Relaxed structures from a DFT study of the aqueous cleavage of the Si-N bond of Si(NH2)3-N(SiH3)2 (a cluster model of silicon nitride) by acetic acid; 3 further explicit waters

They can include metastable forms and fragments. Learned potentials proposed many of the starting structures.

The reactants' complex (2 C, 22 H, 4 N, 5 O and 3 Si atoms, singlet), relaxed in B3LYP-D4 in a continuum of water:
36
pbc="F F F"
N 1.737 1.438 -2.472
Si 0.735 0.881 -1.234
N 1.398 -0.652 -0.488
N -0.762 0.355 -1.808
N 0.66 2.023 0.053
Si -0.913 2.648 0.503
Si 2.069 2.626 0.887
O -0.469 -1.4 1.391
C -1.719 -1.444 1.158
C -2.659 -1.187 2.319
O -2.204 -1.664 0.012
O 0.573 -0.127 3.541
O 1.49 -2.688 -2.467
O -1.086 -3.274 -1.841
H 2.366 2.23 -2.371
H 1.941 0.887 -3.303
H 0.708 -1.034 0.216
H 2.293 -0.526 -0.004
H -1.345 -0.315 -1.304
H -1.266 0.853 -2.537
H -0.666 3.662 1.56
H -1.798 1.593 1.044
H -1.589 3.306 -0.64
H 2.343 4.046 0.55
H 1.886 2.525 2.356
H 3.228 1.797 0.476
H -1.212 -4.17 -1.497
H -2.651 -0.106 2.535
H -2.306 -1.705 3.223
H -3.687 -1.492 2.084
H 0.619 0.806 3.288
H 1.487 -2.311 -3.359
H 0.154 -0.58 2.764
H 0.545 -2.938 -2.289
H -1.438 -2.67 -1.133
H 1.537 -1.393 -1.214

The products' complex (2 C, 22 H, 4 N, 5 O and 3 Si atoms, singlet), relaxed in B3LYP-D4 in a continuum of water:
36
pbc="F F F"
N 0.593 -0.974 0.262
Si -0.731 -0.015 0.837
N -1.763 -1.657 1.163
N -0.874 0.421 2.524
N 0.334 -0.431 -2.725
Si 1.75 0.352 -3.313
Si -1.216 -0.61 -3.455
O -0.728 2.678 -1.029
C 0.22 2.511 -0.242
C 1.355 3.496 -0.148
O 0.318 1.496 0.562
O 1.048 -1.045 3.92
O -1.922 0.432 -0.236
O -0.272 -3.323 3.106
H 0.646 -1.969 0.469
H 0.368 -0.674 -1.719
H -1.886 -2.187 0.295
H -1.313 -2.293 1.846
H -1.698 0.1 3.032
H -0.709 1.4 2.751
H 1.901 1.754 -2.833
H 2.967 -0.386 -2.885
H 1.687 0.387 -4.796
H -1.036 -0.909 -4.9
H -2.083 0.598 -3.376
H -1.938 -1.732 -2.806
H 0.291 -2.572 3.417
H 2.308 2.972 -0.314
H 1.239 4.304 -0.881
H 1.384 3.917 0.869
H -1.706 1.278 -0.693
H 0.412 -0.462 3.412
H 1.903 -0.928 3.479
H 1.524 -0.565 0.271
H 0.335 -3.909 2.63
H -2.707 -1.456 1.506

An intermediate (2 C, 22 H, 4 N, 5 O and 3 Si atoms, singlet), relaxed in B3LYP-D4 in a continuum of water:
36
pbc="F F F"
N 1.415 -1.496 0.014
Si 0.412 -0.318 0.791
N -0.42 -1.774 1.827
N 1.142 1.035 -0.463
N 1.043 0.5 2.213
Si 2.633 0.074 2.762
Si 0.048 1.693 2.987
O -1.827 1.634 -1.642
C -1.319 1.439 -2.785
C -1.911 2.163 -3.981
O -0.334 0.665 -2.99
O -0.302 -2.009 -2.267
O -1.124 0.131 0.397
O -1.977 -3.144 -0.358
H 1.547 -2.422 0.414
H 2.246 -1.222 -0.506
H -1.085 -1.401 2.51
H -0.963 -2.386 1.194
H 0.796 0.878 -1.427
H 2.165 1.058 -0.496
H 3.656 0.337 1.716
H 2.719 -1.369 3.111
H 2.965 0.874 3.965
H 0.79 2.275 4.13
H -0.314 2.787 2.048
H -1.219 1.103 3.494
H -2.848 -2.719 -0.339
H -2.696 2.871 -3.686
H -2.336 1.418 -4.674
H -1.115 2.694 -4.525
H -1.321 0.726 -0.386
H 0.845 1.98 -0.203
H 0.361 -1.933 -1.54
H -0.412 -1.072 -2.554
H -1.497 -2.704 -1.099
H 0.237 -2.361 2.348

An intermediate (2 C, 22 H, 4 N, 5 O and 3 Si atoms, singlet), relaxed in B3LYP-D4 in a continuum of water:
36
pbc="F F F"
N -1.677 -0.385 0.231
Si -0.516 0.797 -0.196
N -0.149 2.243 0.705
N -2.017 1.839 -1.074
N 0.288 0.579 -1.748
Si 1.58 1.65 -2.173
Si -0.263 -0.708 -2.772
O 2.764 -3.903 -0.629
C 2.052 -3.012 -0.117
C 0.813 -3.39 0.677
O 2.315 -1.761 -0.236
O 0.342 -0.421 3.326
O 0.804 -0.078 0.726
O -1.324 1.748 3.247
H -1.432 -1.211 0.767
H -2.669 -0.334 0.028
H 0.793 2.335 1.08
H -0.966 2.008 2.356
H -2.709 2.196 -0.406
H -2.535 1.275 -1.754
H 2.199 1.2 -3.444
H 1.099 3.046 -2.359
H 2.629 1.688 -1.122
H 0.496 -0.663 -4.046
H -1.709 -0.557 -3.091
H -0.084 -2.049 -2.167
H -1.078 2.473 3.841
H -0.078 -3.02 0.145
H 0.828 -2.9 1.662
H 0.734 -4.477 0.803
H 0.658 -0.263 1.698
H -1.663 2.649 -1.59
H -0.163 -1.228 3.505
H 1.432 -0.842 0.293
H -0.302 0.323 3.435
H -0.488 3.152 0.399

An intermediate (2 C, 22 H, 4 N, 5 O and 3 Si atoms, singlet), relaxed in B3LYP-D4 in a continuum of water:
36
pbc="F F F"
N -0.909 0.332 -1.73
Si 0.256 0.141 -0.117
N 0.872 1.985 -0.544
N 1.3 0.225 1.366
N -0.431 -1.524 0.197
Si 0.308 -2.839 -0.64
Si -1.742 -1.753 1.291
O -0.638 2.767 1.728
C -1.469 1.877 1.495
C -2.837 1.881 2.128
O -1.247 0.868 0.705
O 3.772 -0.463 0.543
O 1.48 -0.469 -1.211
O 1.435 -0.126 -3.849
H -1.405 1.226 -1.779
H -0.396 0.221 -2.613
H 0.499 2.652 0.147
H 1.893 2.024 -0.483
H 1.298 1.126 1.847
H 1.022 -0.465 2.063
H -0.412 -4.089 -0.257
H 0.197 -2.764 -2.122
H 1.734 -3.085 -0.296
H -1.902 -3.211 1.556
H -3.064 -1.289 0.786
H -1.52 -1.121 2.619
H 1.327 -1.003 -4.244
H -3.606 1.659 1.375
H -2.875 1.077 2.881
H -3.042 2.841 2.616
H 4.304 0.341 0.451
H 2.893 -0.155 0.959
H 2.366 -0.529 -0.808
H -1.628 -0.394 -1.712
H 1.536 -0.295 -2.874
H 0.631 2.329 -1.476

A reactant or product on its own (12 H, 4 N and 3 Si atoms, singlet), relaxed in B3LYP-D4 in a continuum of water:
19
pbc="F F F"
N 1.807 -1.118 0.863
Si 0.476 -0.04 0.82
N 1.18 1.517 1.002
N -0.638 -0.689 1.956
N -0.447 0.081 -0.665
Si -1.771 -1.019 -0.92
Si 0.114 1.17 -1.901
H 1.645 -2.122 0.871
H 2.655 -0.896 0.346
H 0.599 2.352 0.958
H 1.931 1.647 1.678
H -1.552 -0.261 2.09
H -0.289 -1.055 2.839
H -2.937 -0.713 -0.053
H -2.219 -0.906 -2.331
H -1.373 -2.428 -0.673
H -0.627 0.89 -3.157
H -0.118 2.595 -1.552
H 1.563 0.993 -2.17
